Relaxed crystal structures

Ca6WMoO12 (R-3), relaxed in r2SCAN:
{"group": "R-3", "cell": {"a": 9.346, "c": 10.971}, "sites": [["W", "3a", 0, 0, 0], ["Mo", "3b", 0, 0, 0.5], ["Ca", "18f", 0.042, 0.2703, 0.2056], ["O", "18f", 0.027, 0.1851, 0.4039], ["O", "18f", 0.1775, 0.1513, 0.104]]}

Ba5MoSi2O12 (C2), relaxed in r2SCAN:
{"group": "C2", "cell": {"a": 9.95, "b": 5.769, "c": 13.228, "beta": 107.28}, "sites": [["Mo", "2a", 0, 0.1, 0], ["Ba", "2b", 0, 0.4952, 0.5], ["Ba", "4c", 0.3728, 0.0622, 0.1702], ["Ba", "4c", 0.1133, 0.0236, 0.337], ["Si", "4c", 0.7836, 0.0397, 0.3528], ["O", "4c", 0.807, 0.144, 0.472], ["O", "4c", 0.6148, -0.0009, 0.3001], ["O", "4c", 0.8491, 0.2391, 0.2927], ["O", "4c", 0.8657, 0.7946, 0.348], ["O", "4c", 0.1468, 0.2747, 0.0024], ["O", "4c", 1.0481, 0.9286, 0.1164]]}

Sr6WMoO12 (R-3), relaxed in r2SCAN:
{"group": "R-3", "cell": {"a": 9.815, "c": 11.485}, "sites": [["W", "3a", 0, 0, 0], ["Mo", "3b", 0, 0, 0.5], ["Sr", "18f", 0.0408, 0.2701, 0.2061], ["O", "18f", 0.0254, 0.1763, 0.4072], ["O", "18f", 0.1709, 0.1451, 0.0987]]}

Ca6MoTeO12 (R-3), relaxed in r2SCAN:
{"group": "R-3", "cell": {"a": 9.355, "c": 11.024}, "sites": [["Te", "3a", 0, 0, 0], ["Mo", "3b", 0, 0, 0.5], ["Ca", "18f", 0.0412, 0.2715, 0.2078], ["O", "18f", 0.0278, 0.1854, 0.4046], ["O", "18f", 0.1773, 0.1508, 0.1047]]}

Mg6WMoO12 (R-3), relaxed in r2SCAN:
{"group": "R-3", "cell": {"a": 8.606, "c": 10.157}, "sites": [["W", "3a", 0, 0, 0], ["Mo", "3b", 0, 0, 0.5], ["Mg", "18f", 0.0429, 0.2705, 0.2075], ["O", "18f", 0.0244, 0.1975, 0.3974], ["O", "18f", 0.1863, 0.1655, 0.1141]]}

Ba2SrMoO6 (C2/m), relaxed in r2SCAN:
{"group": "I2/m", "cell": {"a": 6.133, "b": 6.023, "c": 8.54, "beta": 88.94}, "sites": [["Mo", "2a", 0, 0, 0], ["Sr", "2c", 0, 0, 0.5], ["Ba", "4i", 0.5072, 0, 0.2525], ["O", "4i", 0.0728, 0, 0.2182], ["O", "8j", 0.217, 0.2253, 0.9592]]}

Ca6WMoO12 (P-1), relaxed in r2SCAN:
{"group": "P-1", "cell": {"a": 5.52, "b": 5.813, "c": 7.982, "alpha": 90.12, "beta": 90.26, "gamma": 89.96}, "sites": [["Mo", "1a", 0, 0, 0], ["W", "1h", 0.5, 0.5, 0.5], ["Ca", "1b", 0, 0, 0.5], ["Ca", "1e", 0.5, 0.5, 0], ["Ca", "2i", 0.5169, 0.9411, 0.242], ["Ca", "2i", 0.9831, 0.4403, 0.2557], ["O", "2i", 0.1152, 0.054, 0.2247], ["O", "2i", 0.3834, 0.5547, 0.2753], ["O", "2i", 0.7162, 0.1752, 0.05], ["O", "2i", 0.7836, 0.6755, 0.449], ["O", "2i", 0.1671, 0.2751, 0.9289], ["O", "2i", 0.3329, 0.7749, 0.5731]]}

Ca6WMoO12 (R3), relaxed in r2SCAN:
{"group": "R3", "cell": {"a": 5.654, "c": 28.796}, "sites": [["Mo", "3a", 0, 0, 0.0775], ["W", "3a", 0, 0, 0.5782], ["Ca", "3a", 0, 0, 0.1855], ["Ca", "3a", 0, 0, 0.6868], ["Ca", "3a", 0, 0, 0.3236], ["Ca", "3a", 0, 0, 0.8239], ["Ca", "3a", 0, 0, 0.436], ["Ca", "3a", 0, 0, 0.9358], ["O", "9b", 0.7472, 0.0291, 0.1212], ["O", "9b", 0.7466, 0.0274, 0.6217], ["O", "9b", 0.6883, 0.7447, 0.0444], ["O", "9b", 0.6886, 0.7431, 0.5445]]}
